Relaxed surfaces of Y3Sb2Te (I4/mmm)

Miller indices refer to the conventional cell with roughly a = 4.3 Å, c = 18.3 Å. A slab's termination, or an adsorbate's site, needn't be the most stable one. Unless it was free, the lattice is the bulk crystal's, which may come from another functional.

A (110) slab (10 Sb, 5 Te and 15 Y atoms), relaxed in r2SCAN:
30
Lattice="6.1939 0 0 -3.0969 9.292 0 0 0 27.6877" pbc="T T F"
Te 3.097 0 7.519
Sb 0 3.058 7.51
Sb 3.097 6.234 7.51
Y 0 0 7.82
Y 3.097 3.175 7.822
Y 0 6.117 7.822
Y 3.097 0 10.699
Y 0 3.154 10.736
Y 3.097 6.138 10.736
Te 0 0 10.788
Sb 3.097 3.062 10.781
Sb 0 6.23 10.781
Y 0 0 13.844
Te 3.097 0 13.844
Sb 0 3.063 13.844
Y 3.097 3.158 13.844
Y 0 6.134 13.844
Sb 3.097 6.229 13.844
Te 0 0 16.9
Sb 3.097 3.062 16.907
Sb 0 6.23 16.907
Y 3.097 0 16.989
Y 0 3.154 16.951
Y 3.097 6.138 16.951
Y 0 0 19.868
Y 3.097 3.175 19.865
Y 0 6.117 19.865
Te 3.097 0 20.169
Sb 0 3.058 20.177
Sb 3.097 6.234 20.177

A (110) slab with Te2Y2 beyond the crystal's formula (12 Sb, 8 Te and 20 Y atoms), relaxed in r2SCAN:
40
Lattice="6.1939 0 0 0 18.5839 0 0 0 24.5908" pbc="T T F"
Sb 0 3.187 7.479
Sb 3.097 6.105 7.479
Te 0 9.311 7.474
Te 3.097 18.565 7.474
Y 0 0.353 7.843
Y 3.097 3.096 7.789
Y 0 6.196 7.789
Y 3.097 8.939 7.843
Y 0 9.348 10.646
Sb 0 12.386 10.645
Sb 3.097 15.49 10.645
Y 3.097 18.528 10.646
Sb 3.097 3.044 10.725
Y 0 3.152 10.731
Y 3.097 6.14 10.731
Sb 0 6.248 10.725
Te 3.097 9.324 10.797
Te 0 18.552 10.797
Y 3.097 12.503 10.937
Y 0 15.373 10.937
Y 3.097 3.211 13.654
Y 0 6.081 13.654
Te 3.097 0.032 13.794
Te 0 9.26 13.794
Y 0 0.056 13.944
Sb 0 3.094 13.946
Sb 3.097 6.198 13.946
Y 3.097 9.236 13.944
Sb 3.097 12.336 13.866
Y 0 12.444 13.86
Y 3.097 15.432 13.86
Sb 0 15.54 13.866
Y 0 9.645 16.747
Y 3.097 18.231 16.747
Y 3.097 12.388 16.802
Y 0 15.488 16.802
Te 0 0.019 17.117
Te 3.097 9.273 17.117
Sb 0 12.479 17.112
Sb 3.097 15.397 17.112

A (110) slab with Te2 beyond the crystal's formula (16 Sb, 10 Te and 24 Y atoms), relaxed in r2SCAN:
50
Lattice="9.7945 0 0 3.9169 11.7522 0 0 0 30.7846" pbc="T T F"
Te 4.459 7.144 8.456
Sb 3.915 2.05 10.588
Sb 7.88 3.921 10.601
Sb 9.893 9.791 10.61
Te 3.95 11.712 10.593
Y 4.961 4.988 10.739
Sb 6.073 7.989 10.713
Y 2.987 8.703 10.679
Te 11.685 5.78 10.82
Y 6.814 1.019 10.923
Y 7.029 10.877 10.944
Y 10.752 2.884 10.962
Y 8.853 6.868 10.98
Y 3.975 1.953 13.796
Y 7.767 3.933 13.801
Sb 4.857 4.916 13.832
Y 5.905 7.815 13.814
Te 12.723 8.806 13.768
Y 9.744 9.808 13.822
Y 3.919 11.749 13.777
Sb 6.89 0.963 13.898
Te 10.764 2.929 13.932
Y 11.736 5.862 13.898
Sb 8.833 6.84 13.934
Sb 6.828 10.794 13.909
Te 0.009 0.01 16.852
Sb 3.883 1.975 16.886
Sb 7.863 3.896 16.876
Sb 5.858 7.85 16.851
Y 2.955 8.828 16.886
Y 6.798 0.985 16.988
Y 10.772 2.941 17.008
Y 4.947 4.883 16.963
Te 1.968 5.884 17.017
Y 8.785 6.875 16.971
Sb 9.834 9.775 16.952
Y 6.923 10.757 16.984
Y 0.022 0.054 19.822
Y 7.661 3.813 19.841
Y 5.838 7.822 19.805
Y 3.96 1.919 19.862
Te 3.005 8.911 19.964
Y 9.729 9.702 20.046
Y 11.704 5.987 20.106
Sb 8.618 6.701 20.072
Sb 6.858 0.888 20.197
Te 10.741 2.978 20.191
Sb 4.798 4.899 20.174
Sb 6.811 10.769 20.184
Te 10.232 7.546 22.329
